Relaxed point defects in Bi2S3 (Pnma)

Each is one defect in a periodic cell, named by the atoms that it adds and removes. Nearby atoms may have rearranged, and its site needn't be the most stable one. Unless it was free, the lattice is the bulk crystal's, which may come from another functional.

One interstitial Ni atom (Bi24NiS36, charge +4), relaxed in HSE06:
61
Lattice="0 0 11.0757 11.3604 0 0 0 11.962 0" pbc="T T T"
Bi 7.522 3.066 0.13
Bi 7.505 10.899 0.178
Bi 7.507 7.018 0.266
S 1.319 6.938 0.765
S 1.54 10.958 0.781
S 5.265 3.003 1.339
S 5.208 10.993 1.333
S 1.836 3.153 1.357
S 5.19 6.994 1.395
Ni 1.879 0.976 1.477
Bi 11.168 5.082 1.915
S 8.038 0.997 2.012
S 8.197 5.001 2.014
Bi 0.118 8.978 1.978
S 8.155 8.993 2.022
Bi 10.658 0.956 2.326
S 2.512 4.28 2.943
S 2.63 0.9 3.443
S 2.377 8.99 3.431
Bi 5.967 4.996 3.547
Bi 5.957 8.999 3.527
Bi 5.827 1.018 3.69
S 10.715 2.91 4.126
S 10.773 6.95 4.081
S 10.749 10.993 4.183
S 7.072 3.004 4.929
S 7.082 7.021 4.902
S 7.087 10.999 4.912
Bi 1.77 2.896 5.189
Bi 1.856 10.918 5.151
Bi 1.714 7.164 5.293
Bi 9.461 0.961 6.046
S 4.19 4.977 5.982
Bi 9.473 5.053 5.985
Bi 9.447 8.901 6.008
S 4.232 0.966 6.099
S 4.244 8.966 6.094
S 0.548 4.952 6.869
S 0.586 8.914 6.869
S 0.527 1.016 6.987
Bi 5.356 3.037 7.378
Bi 5.359 6.952 7.378
Bi 5.454 10.924 7.432
S 8.96 3.032 7.735
S 9.018 6.964 7.76
S 9.049 10.899 7.769
Bi 11.268 3.023 8.92
S 3.181 3.026 8.976
S 3.207 6.989 8.97
S 3.264 10.988 8.951
Bi 11.298 11.065 9.242
Bi 0.009 7.015 9.274
S 6.351 1.023 9.49
S 6.263 4.987 9.554
S 6.249 8.971 9.564
S 10.096 5.009 10.444
S 10.16 1.093 10.463
S 10.119 9.026 10.456
Bi 4.045 1.02 10.613
Bi 3.947 5.015 10.711
Bi 3.917 9.026 10.732

One interstitial Ni atom (Bi24NiS36, charge +3, atomic moments summing to 2.5 μB), relaxed in HSE06:
61
Lattice="0 0 11.0757 11.3604 0 0 0 11.962 0" pbc="T T T"
Bi 7.401 2.98 0.16
Bi 7.47 7.075 0.246
Bi 7.475 10.848 0.256
S 1.434 2.991 0.587
S 1.428 7.008 0.601
S 1.435 10.928 0.599
S 5.102 2.992 1.336
S 5.165 6.937 1.394
S 5.168 11.009 1.411
Bi 0.273 0.977 1.872
Bi 0.261 5.01 1.872
Bi 0.194 8.976 1.934
S 8.095 1.131 2.121
S 8.103 4.851 2.114
S 8.105 8.96 2.067
Ni 8.741 2.987 3.291
S 2.444 1.012 3.42
S 2.433 4.979 3.414
S 2.408 8.972 3.402
Bi 5.807 0.964 3.53
Bi 5.821 5.05 3.524
Bi 5.864 8.988 3.575
S 10.877 2.999 4.06
S 10.802 6.971 4.092
S 10.81 10.983 4.089
S 7.076 3.017 4.815
S 7.05 10.994 4.845
S 7.05 6.987 4.853
Bi 1.932 2.996 5.212
Bi 1.795 6.997 5.165
Bi 1.804 10.948 5.167
Bi 9.604 8.985 5.855
Bi 9.6 0.936 5.989
Bi 9.587 5.065 5.984
S 4.316 0.992 6.135
S 4.326 4.921 6.124
S 4.307 8.946 6.106
S 0.584 8.98 6.929
S 0.609 1.02 6.962
S 0.6 4.978 6.96
Bi 5.48 6.93 7.351
Bi 5.489 10.954 7.354
Bi 5.456 2.958 7.578
S 8.941 2.994 7.661
S 8.97 7.015 7.661
S 8.972 10.948 7.662
S 3.252 2.981 8.947
S 3.287 7.018 8.926
S 3.295 10.92 8.923
Bi 11.195 2.997 9.147
Bi 11.226 6.99 9.149
Bi 11.228 10.973 9.149
S 6.231 0.965 9.606
S 6.225 4.995 9.596
S 6.311 8.972 9.711
S 10.002 0.999 10.424
S 9.993 5.011 10.415
S 9.992 8.991 10.413
Bi 3.88 0.965 10.712
Bi 3.881 4.99 10.713
Bi 3.838 8.964 10.67

One interstitial Ni atom (Bi24NiS36, charge +2, atomic moments summing to 1.8 μB), relaxed in HSE06:
61
Lattice="0 0 11.0757 11.3604 0 0 0 11.962 0" pbc="T T T"
Bi 7.415 2.973 0.152
Bi 7.485 7.05 0.234
Bi 7.497 10.844 0.243
S 1.424 2.978 0.596
S 1.428 6.987 0.612
S 1.431 10.928 0.61
S 5.114 2.989 1.333
S 5.172 6.951 1.38
S 5.181 10.996 1.393
Bi 0.247 0.971 1.874
Bi 0.241 4.996 1.872
Bi 0.192 8.965 1.952
S 8.092 1.124 2.113
S 8.086 4.865 2.104
S 8.101 8.956 2.061
Ni 8.736 2.998 3.271
S 2.435 1.012 3.423
S 2.426 4.969 3.42
S 2.412 8.97 3.408
Bi 5.797 0.965 3.522
Bi 5.798 5.049 3.529
Bi 5.869 8.989 3.571
S 10.856 2.997 4.088
S 10.807 6.979 4.104
S 10.811 10.974 4.102
S 7.061 3.017 4.791
S 7.047 6.987 4.843
S 7.052 10.995 4.836
Bi 1.904 2.984 5.188
Bi 1.797 6.983 5.164
Bi 1.799 10.946 5.165
Bi 9.597 8.987 5.856
Bi 9.578 0.951 5.992
Bi 9.577 5.06 5.99
S 4.33 0.994 6.137
S 4.338 4.928 6.129
S 4.317 8.946 6.117
S 0.577 8.981 6.924
S 0.595 1.01 6.953
S 0.594 4.991 6.956
Bi 5.502 6.936 7.352
Bi 5.506 10.953 7.352
Bi 5.467 2.959 7.566
S 8.945 3.002 7.672
S 8.97 7.022 7.666
S 8.972 10.95 7.665
S 3.269 2.984 8.948
S 3.311 7.016 8.93
S 3.318 10.925 8.929
Bi 11.182 3.009 9.131
Bi 11.222 6.998 9.14
Bi 11.224 10.981 9.143
S 6.234 0.969 9.611
S 6.23 4.997 9.605
S 6.313 8.969 9.705
S 10.012 1.01 10.431
S 10.008 5.03 10.427
S 9.995 9.002 10.429
Bi 3.88 0.967 10.721
Bi 3.88 4.998 10.719
Bi 3.845 8.963 10.682

One interstitial Ni atom (Bi24NiS36, charge +1, atomic moments summing to 0.9 μB), loosely relaxed in HSE06:
61
Lattice="0 0 11.0757 11.3604 0 0 0 11.962 0" pbc="T T T"
Bi 7.504 7.036 0.27
Bi 7.495 10.898 0.272
Bi 7.454 2.984 0.359
S 1.408 2.968 0.598
S 1.411 6.969 0.608
S 1.414 10.926 0.604
S 5.112 2.994 1.424
S 5.167 6.971 1.376
S 5.164 10.987 1.391
Bi 0.218 0.967 1.87
Bi 0.218 4.983 1.879
Bi 0.191 8.958 1.921
S 8.117 5.029 2.14
S 8.099 8.968 2.069
S 8.116 0.963 2.156
Ni 8.642 2.999 3.075
S 2.427 0.993 3.399
S 2.427 4.974 3.399
S 2.411 8.965 3.399
Bi 5.807 0.97 3.589
Bi 5.813 5.058 3.589
Bi 5.871 8.994 3.591
S 10.808 2.983 4.083
S 10.818 6.974 4.095
S 10.819 10.966 4.097
S 7.089 3.025 4.763
S 7.056 7.021 4.879
S 7.056 10.975 4.877
Bi 1.849 2.98 5.135
Bi 1.809 6.975 5.154
Bi 1.811 10.948 5.156
Bi 9.59 0.984 5.895
Bi 9.587 5.019 5.904
Bi 9.59 8.98 5.861
S 4.349 0.988 6.148
S 4.357 4.948 6.146
S 4.31 8.946 6.143
S 0.587 1 6.926
S 0.587 4.982 6.926
S 0.58 8.974 6.921
Bi 5.51 6.951 7.403
Bi 5.506 10.95 7.405
Bi 5.493 2.968 7.579
S 8.955 2.997 7.623
S 8.98 6.993 7.632
S 8.977 10.965 7.627
S 3.305 6.993 8.943
S 3.302 10.953 8.944
S 3.284 2.989 8.956
Bi 11.17 3.006 9.1
Bi 11.208 6.988 9.11
Bi 11.202 10.983 9.106
S 6.249 1.007 9.631
S 6.251 4.961 9.628
S 6.288 8.979 9.671
S 9.998 1.014 10.416
S 10.003 5.015 10.417
S 9.996 8.993 10.406
Bi 3.9 0.972 10.727
Bi 3.909 5.006 10.73
Bi 3.877 8.968 10.692

One interstitial Ni atom (Bi24NiS36), relaxed in HSE06:
61
Lattice="0 0 11.0757 11.3604 0 0 0 11.962 0" pbc="T T T"
Bi 7.464 6.979 0.339
Bi 7.423 2.959 0.385
Bi 7.435 10.994 0.374
S 1.349 2.995 0.615
S 1.357 6.959 0.632
S 1.347 10.928 0.618
S 5.112 6.98 1.419
S 5.063 2.966 1.495
S 5.079 10.975 1.488
Bi 0.142 0.988 1.886
Bi 0.141 4.977 1.918
Bi 0.141 8.958 1.916
Ni 4.251 0.974 2.059
S 8.174 0.99 2.117
S 8.071 4.97 2.092
S 8.072 8.98 2.091
S 2.444 1.001 3.332
S 2.386 4.999 3.389
S 2.388 8.953 3.384
Bi 5.865 5.016 3.616
Bi 5.866 8.962 3.615
Bi 6.076 1.005 3.83
S 10.836 2.969 4.098
S 10.793 6.982 4.105
S 10.833 10.985 4.097
S 7.071 6.992 4.906
S 7.127 3.167 4.987
S 7.131 10.824 4.985
Bi 1.832 3.027 5.139
Bi 1.838 10.932 5.119
Bi 1.788 6.977 5.167
Bi 9.631 1.006 5.921
Bi 9.571 4.99 5.882
Bi 9.578 8.98 5.878
S 4.347 0.976 6.212
S 4.287 4.979 6.169
S 4.285 8.933 6.17
S 0.615 1 6.949
S 0.588 4.983 6.918
S 0.588 8.986 6.925
Bi 5.501 3.005 7.498
Bi 5.463 6.958 7.467
Bi 5.495 10.914 7.494
S 8.985 3.001 7.645
S 8.982 6.983 7.626
S 8.983 10.969 7.644
S 3.229 3.088 8.901
S 3.225 10.861 8.903
S 3.253 6.972 8.979
Bi 11.192 3.023 9.132
Bi 11.194 6.994 9.133
Bi 11.19 10.967 9.124
S 6.141 0.988 9.656
S 6.207 4.964 9.691
S 6.212 8.979 9.691
S 9.999 1.024 10.404
S 9.967 5.024 10.415
S 9.97 8.977 10.413
Bi 3.704 0.991 10.555
Bi 3.848 8.953 10.746
Bi 3.847 4.99 10.751
